Relaxed point defects in GeBr2 (Pnma)

Each is one defect in a periodic cell, named by the atoms that it adds and removes. Nearby atoms may have rearranged, and its site needn't be the most stable one. Unless it was free, the lattice is the bulk crystal's, which may come from another functional.

One interstitial H atom (Br32Ge16H, charge -1), loosely relaxed in r2SCAN+rVV10:
49
Lattice="6.856 -8.3567 0 6.856 8.3567 0 0 0 13.7353" pbc="T T T"
Ge 7.53 -3.709 0.09
Ge 7.607 0.699 0.12
Ge 7.27 4.934 0.113
Ge 1.472 0.116 0.375
H 2.701 -0.744 0.694
Br 4.428 -4.777 1.275
Br 11.449 -0.76 1.307
Br 4.434 2.945 1.26
Br 5.016 -0.981 1.729
Br 8.371 -3.141 2.241
Br 7.992 -6.959 2.285
Br 8.363 1.111 2.281
Br 8.029 5.234 2.308
Br 4.735 -3.112 4.547
Br 4.747 1.167 4.534
Br 11.599 1.182 4.506
Br 4.768 5.319 4.502
Br 7.834 -5.122 5.53
Br 0.985 -0.965 5.504
Br 7.853 -0.98 5.498
Br 7.852 3.203 5.529
Ge 3.975 -3.068 6.716
Ge 10.842 -3.058 6.671
Ge 3.966 1.116 6.7
Ge 10.841 1.128 6.681
Ge 2.716 -0.978 7.026
Ge 9.588 -0.967 7.012
Ge 2.724 3.215 7.032
Ge 9.575 3.203 7.062
Br 5.712 -3.002 8.217
Br 5.711 1.092 8.202
Br 12.581 1.128 8.19
Br 5.717 5.298 8.197
Br 8.802 -5.074 9.198
Br 8.833 -0.958 9.191
Br 1.946 -0.946 9.2
Br 8.776 3.2 9.217
Br 5.369 -4.841 11.317
Br 5.484 3.036 11.342
Br 12.48 -0.793 11.396
Br 5.234 -0.91 11.66
Br 9.279 -3.054 12.346
Br 9.308 1.163 12.342
Br 2.11 1.404 12.292
Br 9.059 5.242 12.389
Ge 5.973 -5.815 13.459
Ge 6.216 2.738 13.526
Ge 6.395 -1.47 13.62
Ge 6.303 7.166 13.566

One interstitial H atom (Br32Ge16H, atomic moments summing to 0.7 μB), loosely relaxed in r2SCAN+rVV10:
49
Lattice="6.856 -8.3567 0 6.856 8.3567 0 0 0 13.7353" pbc="T T T"
Ge 7.639 -3.42 0.124
Ge 7.615 0.835 0.133
Ge 7.245 4.96 0.127
Ge 1.469 0.104 0.35
H 2.732 -0.64 0.673
Br 4.447 -4.89 1.282
Br 11.458 -0.686 1.298
Br 4.405 2.808 1.261
Br 4.996 -1.125 1.735
Br 7.878 -6.918 2.202
Br 8.45 -3.175 2.278
Br 8.38 1.071 2.296
Br 8.04 5.2 2.303
Br 4.75 1.144 4.526
Br 11.603 1.149 4.521
Br 4.767 5.31 4.497
Br 4.745 -3.135 4.573
Br 7.824 -5.141 5.526
Br 0.985 -0.981 5.495
Br 7.841 -0.988 5.5
Br 7.843 3.193 5.525
Ge 3.963 -3.085 6.74
Ge 10.845 -3.07 6.672
Ge 3.97 1.101 6.695
Ge 10.833 1.109 6.696
Ge 2.713 -0.987 7.018
Ge 9.58 -0.986 7.01
Ge 2.728 3.201 7.01
Ge 9.563 3.183 7.058
Br 5.712 -3.033 8.232
Br 5.719 1.084 8.192
Br 12.582 1.114 8.195
Br 5.719 5.286 8.195
Br 8.805 -5.096 9.181
Br 1.946 -0.951 9.196
Br 8.821 -0.974 9.19
Br 8.775 3.183 9.222
Br 5.376 -4.923 11.348
Br 5.443 2.928 11.334
Br 12.469 -0.768 11.4
Br 5.215 -1.021 11.663
Br 9.369 -3.117 12.347
Br 9.301 1.102 12.329
Br 1.944 1.46 12.258
Br 9.016 5.202 12.379
Ge 6.168 -5.437 13.505
Ge 6.173 2.796 13.516
Ge 6.401 -1.292 13.628
Ge 6.287 7.172 13.559
